Relaxed point defects in SbP3Ga4 (P63mc)

Each is one defect in a periodic cell, named by the atoms that it adds and removes. Nearby atoms may have rearranged, and its site needn't be the most stable one. Unless it was free, the lattice is the bulk crystal's, which may come from another functional.

One P vacancy (Ga24P17Sb6, charge -3), loosely relaxed in r2SCAN+rVV10:
47
Lattice="7.8924 0 -6.5123 -3.9462 6.835 -6.5123 3.9462 6.835 6.5123" pbc="T T T"
P 2.043 5.738 -9.881
P 3.976 9.059 -9.701
Ga 2.308 6.03 -7.523
Ga 5.796 5.877 -7.374
Sb 3.814 10.869 -6.619
P 3.969 4.592 -6.549
Sb 0.155 4.73 -6.547
P 5.765 8.058 -6.514
Ga 2.318 8.286 -6.535
Ga 6.141 1.125 -4.212
Ga 3.984 4.745 -4.17
Ga 5.871 7.902 -4.179
Ga -2.108 8.004 -4.199
Ga 7.949 11.578 -4.193
Ga 2.274 8.002 -4.127
Ga 7.896 4.469 -3.959
Ga 3.995 11.378 -4.029
Ga 0.05 4.664 -3.931
P 0.054 2.287 -3.306
Sb 4.011 2.322 -3.28
P 5.942 5.724 -3.25
P -1.975 5.798 -3.278
Sb 7.936 9.155 -3.251
P 2.07 5.786 -3.239
Sb 0.066 9.085 -3.249
P 4.089 9.129 -3.137
Ga -0.005 2.09 -0.928
Ga 9.865 5.56 -0.893
Ga 2.101 5.83 -0.875
Ga 1.886 12.613 -0.912
Ga 5.88 5.7 -0.842
Ga 4.032 9.067 -0.8
Ga 4.041 2.356 -0.636
Ga -0.069 9.056 -0.622
Ga 7.927 9.113 -0.642
P 1.97 1.147 -0.07
Sb -0.008 4.551 -0.066
P 9.877 7.818 -0.075
P 0.016 11.408 -0.051
P 3.916 4.681 0.001
P 5.945 7.922 0.005
P 2.03 8.022 0.007
Ga 3.976 4.696 2.382
Ga 2.133 7.92 2.377
Ga 5.875 7.934 2.366
P 2.002 5.698 3.229
P 5.941 5.728 3.224

One P vacancy (Ga24P17Sb6, charge +1), loosely relaxed in r2SCAN+rVV10:
47
Lattice="7.8924 0 -6.5123 -3.9462 6.835 -6.5123 3.9462 6.835 6.5123" pbc="T T T"
P 2.05 5.727 -9.767
P 5.898 5.7 -9.763
P 3.932 9.042 -9.758
Ga 5.837 5.697 -7.371
Ga 2.356 6.197 -7.393
Ga 3.718 8.514 -7.403
P 3.95 4.586 -6.511
Sb 0.178 4.803 -6.538
P 5.87 7.9 -6.539
Sb 3.865 11.088 -6.543
Ga 6.102 1.021 -4.218
Ga 4.024 4.697 -4.157
Ga 5.856 7.886 -4.176
Ga 7.916 11.53 -4.156
Ga -2.141 7.867 -4.136
Ga 7.917 4.533 -3.891
Ga -0.001 4.585 -3.943
Ga 3.986 11.414 -3.946
Ga 2.144 7.918 -3.647
Sb 4 2.259 -3.258
P 5.933 5.718 -3.261
Sb -0.052 9.143 -3.32
Sb 7.908 9.123 -3.252
P 2.049 5.664 -3.243
P 4.056 9.109 -3.218
Ga -0.108 2.104 -0.94
Ga 9.918 5.643 -0.897
Ga 5.853 5.73 -0.889
Ga 2.077 5.859 -0.862
Ga 1.878 12.56 -0.914
Ga 3.429 2.545 -0.775
Ga 4.044 9.117 -0.821
Ga -0.034 9.113 -0.666
Ga 7.853 9.106 -0.652
P 1.798 1.066 0
Sb 0.038 4.51 0.012
P 3.926 4.682 0.012
P 5.896 7.92 0.013
P 9.823 7.866 -0.048
P 2.026 8.068 -0.011
P 0.01 11.417 -0.024
Ga 3.966 4.75 2.382
Ga 2.099 7.92 2.367
Ga 5.82 7.91 2.376
P 2.012 5.719 3.245
P 5.923 5.717 3.235
P 3.96 9.089 3.21

One P vacancy (Ga24P17Sb6, charge -1), loosely relaxed in r2SCAN+rVV10:
47
Lattice="7.8924 0 -6.5123 -3.9462 6.835 -6.5123 3.9462 6.835 6.5123" pbc="T T T"
P 2.023 5.728 -9.806
P 5.893 5.703 -9.752
P 3.885 9.055 -9.786
Ga 2.409 6.137 -7.435
Ga 3.715 8.451 -7.438
Ga 5.848 5.673 -7.348
Ga 0.247 9.001 -6.731
Sb 0.185 4.745 -6.583
Sb 3.878 11.077 -6.562
P 3.972 4.541 -6.463
P -2 7.928 -6.484
P 5.867 7.882 -6.509
Ga 1.859 8.104 -4.432
Ga 5.992 1.077 -4.208
Ga 7.904 11.566 -4.165
Ga 3.946 4.678 -4.074
Ga -2.15 7.9 -4.118
Ga 5.747 7.909 -4.149
Ga 0.025 4.598 -3.957
Ga 3.957 11.389 -3.954
Ga 7.887 4.565 -3.895
P 1.989 5.859 -3.371
P 3.841 9.064 -3.346
Sb 7.847 9.148 -3.262
P 5.889 5.734 -3.236
Sb -0.114 9.186 -3.177
Sb 4.003 2.262 -3.028
Ga 2.104 5.856 -0.955
Ga 0.015 2.089 -0.892
Ga 9.926 5.641 -0.888
Ga 3.98 9.062 -0.913
Ga 1.894 12.597 -0.894
Ga 5.838 5.736 -0.837
Ga 7.892 9.097 -0.657
Ga -0.044 9.109 -0.599
P 9.876 7.862 -0.055
Sb 0.077 4.515 -0.005
P 3.931 4.629 -0.009
P 2.008 8.03 0.004
P 5.904 7.951 0.015
P 0.02 11.426 -0.019
Ga 3.917 4.76 2.362
Ga 5.859 7.941 2.418
Ga 2.081 7.957 2.387
P 5.892 5.724 3.232
P 3.969 9.104 3.239
P 1.982 5.758 3.255

One P vacancy (Ga24P17Sb6, charge -2, atomic moments summing to 0.6 μB), loosely relaxed in r2SCAN+rVV10:
47
Lattice="7.8924 0 -6.5123 -3.9462 6.835 -6.5123 3.9462 6.835 6.5123" pbc="T T T"
P 2.016 5.731 -9.818
P 5.888 5.718 -9.764
P 3.9 9.044 -9.766
Ga 5.822 5.7 -7.356
Ga 2.376 6.168 -7.437
Ga 3.629 8.452 -7.385
Ga 0.305 8.98 -6.84
Sb 3.845 11.082 -6.554
P 3.945 4.563 -6.484
Sb 0.173 4.779 -6.546
P 5.829 7.904 -6.503
Ga 2.039 8.017 -4.532
Ga 6.003 1.081 -4.214
Ga 7.898 11.563 -4.17
Ga 3.932 4.685 -4.096
Ga -2.115 7.928 -4.133
Ga 5.763 7.927 -4.131
Ga 7.87 4.549 -3.885
Ga 0.043 4.616 -3.92
Ga 3.955 11.382 -3.941
P 2.013 5.825 -3.295
P 3.894 9.085 -3.265
Sb 7.871 9.143 -3.256
P 5.878 5.735 -3.237
Sb 0.003 9.116 -3.233
Sb 3.986 2.278 -3.111
Ga 0.001 2.094 -0.898
Ga 9.902 5.642 -0.881
Ga 2.113 5.853 -0.909
Ga 3.991 9.093 -0.871
Ga 1.873 12.615 -0.878
Ga 5.799 5.732 -0.841
Ga -0.063 9.104 -0.636
Ga 7.872 9.104 -0.65
P 9.862 7.871 -0.063
P 1.938 1.122 0.004
Sb 0.048 4.528 0.005
P 3.912 4.622 0.002
P 5.889 7.94 0.018
P 1.998 8.041 0.021
P 0 11.42 -0.027
Ga 3.933 4.716 2.375
Ga 2.088 7.933 2.392
Ga 5.852 7.937 2.404
P 5.891 5.727 3.247
P 3.965 9.103 3.232
P 1.985 5.725 3.259

One Sb vacancy (Ga24P18Sb5, charge +3), relaxed in r2SCAN+rVV10:
47
Lattice="7.8924 0 -6.5123 -3.9462 6.835 -6.5123 3.9462 6.835 6.5123" pbc="T T T"
P 2.024 5.718 -9.769
P 5.896 5.723 -9.786
P 3.956 9.056 -9.797
Ga 5.495 5.914 -7.513
Ga 2.082 5.749 -7.401
Ga 3.932 8.958 -7.402
P 5.922 1.155 -6.497
P 3.952 4.539 -6.499
P 2.009 7.935 -6.524
P 5.907 7.943 -6.497
P -1.996 7.968 -6.49
P 7.88 11.438 -6.518
Ga 2.125 7.937 -4.161
Ga 7.893 11.544 -4.155
Ga 6.035 1.065 -4.129
Ga 3.965 4.681 -4.14
Ga -2.054 7.934 -4.129
Ga 5.81 7.938 -4.127
Ga 0.02 4.565 -3.87
Ga 3.964 11.411 -3.88
Ga 7.91 4.569 -3.477
Sb 3.959 2.281 -3.259
P 2.031 5.736 -3.283
P 5.871 5.739 -3.28
Sb 0.035 9.123 -3.269
P 3.958 9.088 -3.263
Sb 7.903 9.136 -3.268
Ga -0.002 1.795 -1.006
Ga 2.349 5.918 -1.002
Ga 5.757 5.758 -0.893
Ga 9.978 5.775 -0.88
Ga 3.914 8.948 -0.898
Ga 1.834 12.589 -0.895
Ga 3.957 2.246 -0.68
Ga -0.026 9.14 -0.688
Ga 7.845 9.081 -0.69
P 3.893 4.548 0.016
Sb 7.872 4.553 0.01
P 1.933 7.936 0.018
P 5.856 7.939 -0.009
Sb 3.93 11.367 0.032
Ga 3.978 4.698 2.382
Ga 2.083 7.92 2.378
Ga 5.837 7.901 2.353
P 2.047 5.734 3.239
P 5.899 5.727 3.249
P 3.966 9.064 3.232

One Sb vacancy (Ga24P18Sb5, charge -3), loosely relaxed in r2SCAN+rVV10:
47
Lattice="7.8924 0 -6.5123 -3.9462 6.835 -6.5123 3.9462 6.835 6.5123" pbc="T T T"
P 2.043 5.767 -9.807
P 5.905 5.742 -9.725
Ga 2.123 5.716 -7.426
Ga 4.011 8.96 -7.441
Ga 6.243 5.327 -7.157
P 6.08 1.356 -6.532
P 3.945 4.585 -6.477
P 5.891 7.803 -6.53
P 2.044 7.899 -6.501
P 7.882 11.407 -6.517
Ga 7.991 4.745 -4.501
Ga 6.097 1.162 -4.158
Ga -2.116 7.903 -4.155
Ga 5.779 7.908 -4.159
Ga 3.874 4.732 -4.094
Ga 2.074 7.852 -4.087
Ga 7.955 11.568 -4.141
Ga -0.031 4.618 -4.002
Ga 3.961 11.423 -3.91
P 0.002 2.321 -3.298
P 7.932 2.368 -3.332
P 5.889 5.711 -3.311
P 3.927 9.077 -3.256
Sb 3.963 2.29 -3.213
Sb -0.01 9.128 -3.232
Sb 7.885 9.132 -3.248
P 1.923 5.673 -3.127
Ga 0.13 2.858 -0.893
Ga 5.727 5.725 -0.938
Ga 10.048 5.923 -0.872
Ga 3.821 8.825 -0.874
Ga 1.813 12.664 -0.878
Ga 3.954 2.202 -0.575
Ga 1.6 5.089 -0.585
Ga -0.041 9.023 -0.61
Ga 7.878 9.134 -0.621
Sb 3.911 11.329 -0.079
P 1.862 1.202 -0.016
P 3.908 4.519 0.029
Sb 7.899 4.592 -0.014
P 1.87 7.66 -0.001
P 5.852 7.914 -0.015
Ga 3.971 4.727 2.404
Ga 2.114 7.925 2.369
Ga 5.791 7.961 2.368
P 2.05 5.768 3.286
P 5.908 5.761 3.253

One Sb vacancy (Ga24P18Sb5, charge +1), relaxed in r2SCAN+rVV10:
47
Lattice="7.8924 0 -6.5123 -3.9462 6.835 -6.5123 3.9462 6.835 6.5123" pbc="T T T"
P 2.04 5.722 -9.778
P 3.968 9.061 -9.799
Ga 2.235 5.737 -7.409
Ga 3.972 8.933 -7.381
Ga 6.362 5.646 -7.326
P 5.911 1.172 -6.503
P 4.17 4.623 -6.518
P 2.007 7.93 -6.519
P 5.946 7.904 -6.528
Ga 5.825 7.94 -4.17
Ga 6.04 1.074 -4.128
Ga 3.936 4.691 -4.147
Ga -2.031 7.902 -4.113
Ga 2.088 7.899 -4.143
Ga 7.942 11.564 -4.12
Ga 0.008 4.595 -3.997
Ga 3.958 11.401 -3.899
Ga 7.887 4.58 -3.556
P 1.969 5.71 -3.255
P 5.852 5.748 -3.261
P 3.951 9.063 -3.293
Sb 3.955 2.284 -3.247
P -1.939 5.712 -3.226
Sb 7.889 9.145 -3.241
Sb 0.029 9.156 -3.241
Ga -0.014 1.916 -0.996
Ga 1.585 5.696 -0.856
Ga 5.648 5.768 -0.874
Ga 9.959 5.787 -0.868
Ga 3.882 8.894 -0.933
Ga 1.877 12.597 -0.922
Ga 3.947 2.299 -0.645
Ga -0.028 9.18 -0.624
Ga 7.853 9.172 -0.644
Sb 4.005 11.331 -0.069
P 1.942 1.139 0.017
P 3.689 4.622 -0.04
Sb 7.811 4.566 -0.003
P 1.913 7.918 -0.013
P 5.85 7.967 -0.008
P 0.01 11.486 0.01
Ga 3.935 4.701 2.316
Ga 2.056 7.937 2.349
Ga 5.816 7.918 2.358
P 2.022 5.746 3.242
P 5.875 5.725 3.212
P 3.942 9.091 3.211

One Sb vacancy (Ga24P18Sb5, charge -1), loosely relaxed in r2SCAN+rVV10:
47
Lattice="7.8924 0 -6.5123 -3.9462 6.835 -6.5123 3.9462 6.835 6.5123" pbc="T T T"
P 2.032 5.746 -9.788
P 5.957 5.682 -9.567
Ga 3.979 9.024 -7.482
Ga 2.157 5.724 -7.413
Ga 6.12 5.613 -6.962
P 6.123 1.317 -6.578
P 3.998 4.551 -6.467
P 2.085 7.912 -6.519
P 5.902 7.958 -6.507
P -1.979 7.957 -6.446
Ga 7.685 4.768 -4.366
Ga 6.081 1.109 -4.195
Ga 3.872 4.681 -4.091
Ga 2.089 7.89 -4.121
Ga 5.759 7.973 -4.136
Ga 7.956 11.552 -4.072
Ga -0.04 4.558 -3.997
Ga -2.066 7.884 -4.05
Ga 3.933 11.426 -3.9
P 7.902 2.353 -3.382
P 1.92 5.68 -3.25
P 5.776 5.781 -3.254
Sb 7.904 9.107 -3.252
Sb 3.968 2.249 -3.221
Sb 0.021 9.146 -3.215
P 3.913 9.102 -3.249
Ga 0.32 2.658 -0.886
Ga 1.708 5.151 -0.876
Ga 5.703 5.754 -0.887
Ga 10.013 5.889 -0.923
Ga 3.84 8.834 -0.881
Ga 1.835 12.639 -0.905
Ga 4 2.182 -0.592
Ga 0.037 9.088 -0.595
Ga 7.931 9.094 -0.645
Sb 3.925 11.317 -0.072
P 3.871 4.507 -0.002
Sb 7.874 4.626 -0.007
P 1.9 7.653 -0.036
P 5.866 7.942 -0.012
P 0.013 11.452 0.023
Ga 2.114 7.899 2.334
Ga 3.903 4.716 2.364
Ga 5.801 7.941 2.359
P 1.924 5.713 3.172
P 5.854 5.746 3.232
P 3.96 9.101 3.226

One Sb vacancy (Ga24P18Sb5, charge -2, atomic moments summing to 0.6 μB), loosely relaxed in r2SCAN+rVV10:
47
Lattice="7.8924 0 -6.5123 -3.9462 6.835 -6.5123 3.9462 6.835 6.5123" pbc="T T T"
P 2.03 5.748 -9.796
P 5.936 5.706 -9.67
Ga 2.189 5.722 -7.418
Ga 3.983 8.996 -7.441
Ga 6.266 5.633 -7.115
P 6.121 1.344 -6.548
P 4.07 4.605 -6.488
P 2.054 7.913 -6.503
P -1.99 7.957 -6.478
P 5.896 7.952 -6.491
P 7.898 11.445 -6.499
Ga 7.824 4.699 -4.405
Ga 6.097 1.125 -4.166
Ga 3.898 4.703 -4.103
Ga -2.077 7.886 -4.09
Ga 2.069 7.864 -4.104
Ga 5.778 7.938 -4.119
Ga 7.948 11.563 -4.107
Ga -0.036 4.56 -4.01
Ga 3.942 11.409 -3.91
P 7.926 2.322 -3.32
P 5.834 5.743 -3.262
P 3.913 9.075 -3.251
Sb 3.964 2.262 -3.231
P 1.922 5.658 -3.218
Sb 0.006 9.144 -3.218
Sb 7.903 9.125 -3.241
Ga 0.297 2.662 -0.866
Ga 5.661 5.741 -0.894
Ga 10.026 5.917 -0.889
Ga 3.817 8.82 -0.878
Ga 1.841 12.629 -0.904
Ga 1.492 5.13 -0.801
Ga 3.977 2.213 -0.6
Ga 0.006 9.086 -0.599
Ga 7.929 9.139 -0.629
Sb 3.944 11.309 -0.086
P 3.78 4.531 0.004
Sb 7.86 4.626 -0.012
P 1.868 7.659 -0.022
P 5.859 7.942 -0.016
Ga 3.91 4.724 2.375
Ga 2.108 7.895 2.351
Ga 5.792 7.943 2.357
P 1.973 5.733 3.246
P 5.872 5.741 3.231
P 3.952 9.106 3.23

One Sb vacancy (Ga24P18Sb5, charge -4, atomic moments summing to 0.6 μB), loosely relaxed in r2SCAN+rVV10:
47
Lattice="7.8924 0 -6.5123 -3.9462 6.835 -6.5123 3.9462 6.835 6.5123" pbc="T T T"
P 2.039 5.72 -9.784
P 3.992 9.096 -9.789
P 5.947 5.699 -9.717
Ga 2.196 5.715 -7.402
Ga 3.989 8.948 -7.413
Ga 6.452 5.558 -7.174
P 6.055 1.254 -6.52
P 4.116 4.618 -6.52
P 2.016 7.918 -6.518
P 5.904 7.903 -6.497
P 7.877 11.45 -6.516
Ga 7.9 4.554 -4.583
Ga 6.093 1.096 -4.143
Ga 3.916 4.738 -4.139
Ga 2.078 7.84 -4.123
Ga -2.078 7.857 -4.125
Ga 5.803 7.889 -4.128
Ga 7.962 11.558 -4.127
Ga 0.007 4.55 -3.992
Ga 3.954 11.399 -3.924
P 5.895 5.691 -3.283
P 3.934 9.06 -3.268
P 0.02 2.284 -3.211
Sb 3.968 2.283 -3.241
P 1.96 5.673 -3.202
Sb 0.009 9.125 -3.222
Sb 7.91 9.117 -3.24
Ga 5.641 5.725 -0.91
Ga 9.997 5.878 -0.914
Ga 3.828 8.878 -0.882
Ga 1.833 12.655 -0.893
Ga 0.131 2.814 -0.655
Ga 1.288 5.302 -0.676
Ga 3.919 2.248 -0.602
Ga -0.016 9.105 -0.589
Ga 7.915 9.135 -0.613
Sb 3.946 11.353 -0.08
P 1.896 1.157 0.012
P 3.742 4.562 -0.005
Sb 7.851 4.593 -0.029
P 1.9 7.791 -0.008
P 5.846 7.942 -0.022
Ga 3.932 4.716 2.362
Ga 2.154 7.924 2.367
Ga 5.777 7.96 2.362
P 1.996 5.733 3.23
P 5.892 5.742 3.232

One Ga vacancy (Ga23P18Sb6, charge -3), relaxed in r2SCAN+rVV10:
47
Lattice="7.8924 0 -6.5123 -3.9462 6.835 -6.5123 3.9462 6.835 6.5123" pbc="T T T"
P 2.009 5.698 -9.792
Ga 3.945 8.921 -7.497
Ga 5.901 5.686 -7.367
Ga 2.087 5.752 -7.417
P 3.941 4.6 -6.512
P 1.996 7.939 -6.516
P 5.87 7.928 -6.518
P 7.866 11.426 -6.516
Sb 7.863 4.551 -6.115
Ga 6.123 1.072 -4.125
Ga 3.977 4.781 -4.111
Ga -2.142 7.906 -4.11
Ga 2.094 7.913 -4.129
Ga 5.779 7.857 -4.132
Ga 7.921 11.53 -4.129
Ga 3.971 11.399 -3.98
Ga 0.017 4.572 -3.895
Sb 3.995 2.309 -3.268
P 7.907 2.287 -3.314
P -1.971 5.71 -3.252
P 5.944 5.699 -3.326
Sb -0.011 9.149 -3.273
P 3.957 9.102 -3.279
Sb 7.911 9.085 -3.274
P 0.043 2.282 -3.249
P 1.989 5.725 -3.244
Ga 5.725 5.757 -0.996
Ga 9.994 5.791 -1.002
Ga 3.917 8.947 -0.903
Ga 1.821 12.611 -0.901
Ga -0.033 2.283 -0.849
Ga 1.942 5.675 -0.841
Ga 7.882 9.109 -0.652
Ga 3.913 2.271 -0.643
Ga -0.017 9.096 -0.65
Sb 7.876 4.552 -0.092
P 1.896 1.124 0.001
P 3.912 4.592 0
P 1.996 7.923 0
P 5.869 7.935 -0.014
P 9.898 7.944 -0.002
Sb 3.927 11.381 -0.007
Ga 3.961 4.784 2.391
Ga 2.176 7.877 2.401
Ga 5.831 7.942 2.372
P 2.013 5.715 3.184
P 5.949 5.738 3.237

One Ga vacancy (Ga23P18Sb6, charge -2, atomic moments summing to 0.6 μB), relaxed in r2SCAN+rVV10:
47
Lattice="7.8924 0 -6.5123 -3.9462 6.835 -6.5123 3.9462 6.835 6.5123" pbc="T T T"
P 2 5.702 -9.787
P 5.922 5.691 -9.744
Ga 3.945 8.92 -7.512
Ga 2.104 5.762 -7.414
Ga 5.899 5.719 -7.344
P 3.954 4.6 -6.499
P -2.031 7.946 -6.498
P 2.005 7.945 -6.513
P 5.867 7.95 -6.515
P 7.867 11.434 -6.522
Sb 7.889 4.568 -6.093
Ga 6.119 1.065 -4.131
Ga 3.987 4.768 -4.104
Ga 5.76 7.85 -4.136
Ga -2.157 7.881 -4.104
Ga 2.092 7.9 -4.132
Ga 7.907 11.531 -4.127
Ga 3.953 11.396 -3.978
Ga 0.009 4.559 -3.903
Sb 3.993 2.297 -3.27
P 7.909 2.294 -3.325
P 1.994 5.711 -3.252
P 5.959 5.701 -3.319
Sb -0.02 9.122 -3.271
P 3.949 9.1 -3.277
Sb 7.887 9.089 -3.267
P 0.042 2.271 -3.224
Ga 5.721 5.775 -1.002
Ga 9.968 5.786 -0.98
Ga 1.949 5.684 -0.861
Ga 3.927 8.958 -0.906
Ga 1.826 12.612 -0.904
Ga 0.001 2.273 -0.822
Ga 3.925 2.262 -0.652
Ga -0.017 9.104 -0.652
Ga 7.883 9.117 -0.647
Sb 7.853 4.543 -0.089
P 3.913 4.583 -0.02
P 1.996 7.933 -0.015
P 5.869 7.941 -0.01
P 9.903 7.954 -0.011
Sb 3.937 11.387 -0.009
Ga 3.964 4.727 2.349
Ga 2.142 7.918 2.372
Ga 5.818 7.936 2.368
P 5.92 5.738 3.236
P 2.073 5.758 3.186

One interstitial P atom (Ga24P19Sb6, charge +1), loosely relaxed in r2SCAN+rVV10:
49
Lattice="7.8924 0 -6.5123 -3.9462 6.835 -6.5123 3.9462 6.835 6.5123" pbc="T T T"
P 2.058 5.697 -9.763
P 5.859 5.749 -9.8
Ga 2.223 5.539 -7.408
Ga 5.731 5.757 -7.42
Ga 4.031 9.054 -7.433
P 5.924 7.962 -6.571
P 7.84 11.373 -6.583
P 4.016 4.414 -6.48
Sb 7.816 4.575 -6.513
Sb -0.039 4.653 -6.501
P 2.628 7.579 -6.308
P 0.56 7.796 -5.739
Ga -2.186 7.937 -4.176
Ga 5.868 7.94 -4.188
Ga 7.908 11.496 -4.189
Ga 6.058 1.063 -4.084
Ga 3.984 4.637 -4.114
Ga -0.025 4.589 -3.908
Ga 7.872 4.616 -3.92
Ga 2.433 7.765 -3.938
Ga 3.953 11.466 -3.895
Sb 0.059 9.125 -3.43
P 7.877 2.308 -3.258
P 5.868 5.761 -3.266
P 2.031 5.617 -3.189
Sb 7.94 9.103 -3.231
P 4.088 9.171 -3.198
Sb 3.975 2.252 -3.138
Ga -0.276 2.17 -0.905
Ga 9.918 5.725 -0.89
Ga 5.723 5.799 -0.9
Ga 1.76 12.638 -0.899
Ga 2.016 5.795 -0.848
Ga 3.958 9.048 -0.836
Ga 0.038 9.059 -0.682
Ga 3.478 2.503 -0.612
Ga 7.84 8.992 -0.624
P 1.601 1.148 -0.028
Sb 7.802 4.574 0.02
P 3.86 4.715 0.028
P 2.019 7.983 -0.032
P 5.825 7.956 0.046
P 9.773 7.869 0.058
Ga 2.111 7.91 2.343
Ga 3.963 4.782 2.368
Ga 5.809 7.962 2.418
P 3.916 9.102 3.248
P 2 5.728 3.253
P 5.893 5.766 3.263

One interstitial P atom (Ga24P19Sb6, charge +3), loosely relaxed in r2SCAN+rVV10:
49
Lattice="7.8924 0 -6.5123 -3.9462 6.835 -6.5123 3.9462 6.835 6.5123" pbc="T T T"
P 2.042 5.709 -9.801
Ga 2.179 5.676 -7.471
Ga 5.795 5.702 -7.451
Ga 4.108 9.019 -7.464
P 3.981 4.553 -6.512
P -1.912 7.909 -6.475
P 1.903 7.923 -6.497
P 5.911 7.873 -6.536
Sb 3.893 11.374 -6.482
P 7.822 11.384 -6.525
P 0.042 6.979 -5.693
Ga 3.987 4.713 -4.151
Ga 5.879 7.89 -4.17
Ga 7.923 11.507 -4.153
Ga 6.056 1.054 -4.136
Ga -2.13 7.938 -4.071
Ga 2.2 7.944 -4.07
Ga 0.039 4.507 -3.864
Ga 7.913 4.6 -3.905
Ga 3.98 11.411 -3.888
Sb 3.965 2.282 -3.307
P 7.871 2.276 -3.275
P -1.979 5.702 -3.302
P 2.042 5.719 -3.283
P 5.91 5.723 -3.276
Sb 0.04 9.134 -3.283
P 4.059 9.096 -3.286
Sb 7.943 9.104 -3.258
Ga 3.992 8.811 -0.97
Ga -0.101 2.152 -0.938
Ga 9.948 5.729 -0.915
Ga 2.067 5.805 -0.918
Ga 5.789 5.769 -0.925
Ga 1.755 12.512 -0.935
Ga 3.92 2.511 -0.756
Ga -0.006 9.085 -0.665
Ga 7.909 9.087 -0.665
Sb 0.013 4.533 0.006
P 3.923 4.709 0.014
P 5.912 7.93 0.011
P 9.907 7.89 0.011
P 2.013 7.99 -0.017
Sb 3.934 11.306 0.008
Ga 3.964 4.721 2.372
Ga 2.12 7.891 2.362
Ga 5.823 7.882 2.375
P 2.025 5.714 3.246
P 5.918 5.706 3.243
P 3.98 9.027 3.243

One interstitial P atom (Ga24P19Sb6, charge -1), loosely relaxed in r2SCAN+rVV10:
49
Lattice="7.8924 0 -6.5123 -3.9462 6.835 -6.5123 3.9462 6.835 6.5123" pbc="T T T"
P 4.843 6.372 -9.715
Ga 2.093 5.728 -7.473
Ga 3.946 8.857 -7.47
Ga 5.965 5.617 -7.079
P 1.98 7.912 -6.561
Sb -0.027 4.56 -6.489
P 3.947 4.569 -6.521
P 5.864 7.906 -6.459
Sb 3.908 11.319 -6.543
Ga -2.399 8.206 -4.39
Ga 7.673 11.572 -4.3
Ga 4.043 4.74 -4.16
Ga 2.041 7.867 -4.176
Ga 5.995 1.089 -4.138
Ga 5.766 8.079 -4.114
Ga 0.153 4.452 -3.89
Ga 3.781 11.409 -3.942
Ga 7.849 4.741 -3.765
Sb 3.91 2.321 -3.296
P 7.723 2.48 -3.256
P 2.124 5.686 -3.291
P 5.881 5.886 -3.258
Sb -0.143 9.03 -3.347
P 3.846 9.118 -3.267
Sb 7.91 9.228 -3.25
P 5.742 12.53 -3.315
P -1.04 5.946 -2.647
Ga -0.061 2.127 -0.957
Ga 2.07 5.737 -0.927
Ga 5.785 5.756 -0.894
Ga 9.929 5.761 -0.905
Ga 3.886 8.984 -0.892
Ga 1.804 12.562 -0.903
Ga 3.938 2.281 -0.703
Ga -0.08 9.04 -0.736
Ga 7.864 9.103 -0.641
P 1.896 1.125 -0.157
P 1.952 7.925 -0.055
P -0.068 11.374 -0.111
P 3.939 4.587 -0.029
P 9.871 7.937 -0.013
P 5.847 7.95 -0.024
Sb 0.162 4.425 0.21
Ga 2.049 7.939 2.318
Ga 5.779 7.89 2.345
Ga 3.884 4.658 2.355
P 5.782 5.716 3.228
P 3.937 9.02 3.205
P 2.001 5.783 3.255

One interstitial P atom (Ga24P19Sb6, charge -3), loosely relaxed in r2SCAN+rVV10:
49
Lattice="7.8924 0 -6.5123 -3.9462 6.835 -6.5123 3.9462 6.835 6.5123" pbc="T T T"
P 2.047 5.758 -9.672
P 5.881 5.775 -9.677
P 3.948 9.089 -9.672
Ga 5.649 5.837 -7.28
Ga 2.197 5.897 -7.263
Ga 4.007 8.845 -7.272
P 3.897 4.111 -6.633
P 1.571 8.223 -6.636
P 6.352 8.206 -6.646
Sb 0.07 4.605 -6.479
Sb 7.809 4.626 -6.48
Sb 3.938 11.317 -6.483
P 3.957 6.865 -6.019
Ga 3.934 4.714 -4.354
Ga 2.118 7.945 -4.358
Ga 5.808 7.903 -4.368
Ga 6.016 1.104 -4.038
Ga -2.076 7.978 -4.034
Ga 7.927 11.544 -4.036
Ga -0.013 4.603 -3.858
Ga 7.918 4.565 -3.854
Ga 3.99 11.443 -3.857
P 5.881 5.706 -3.314
P 2.009 5.766 -3.313
P 3.994 9.103 -3.318
P -0.004 2.261 -3.215
Sb 3.884 2.353 -3.23
Sb 7.878 9.059 -3.24
Sb 0.097 9.168 -3.24
Ga 5.736 5.625 -0.941
Ga 2.006 5.875 -0.937
Ga 4.081 9.001 -0.936
Ga -0.154 2.175 -0.829
Ga 10.028 5.678 -0.828
Ga 1.916 12.726 -0.826
Ga 3.593 2.44 -0.621
Ga 7.871 8.756 -0.631
Ga 0.34 9.337 -0.629
P 3.804 4.678 -0.016
P 5.852 7.768 -0.011
P 2.176 8.022 -0.011
P 1.759 1.209 0.09
P 9.878 7.83 0.076
P 0.127 11.548 0.077
Ga 3.964 4.721 2.362
Ga 2.114 7.939 2.371
Ga 5.8 7.918 2.363
P 2.044 5.737 3.295
P 5.903 5.753 3.294
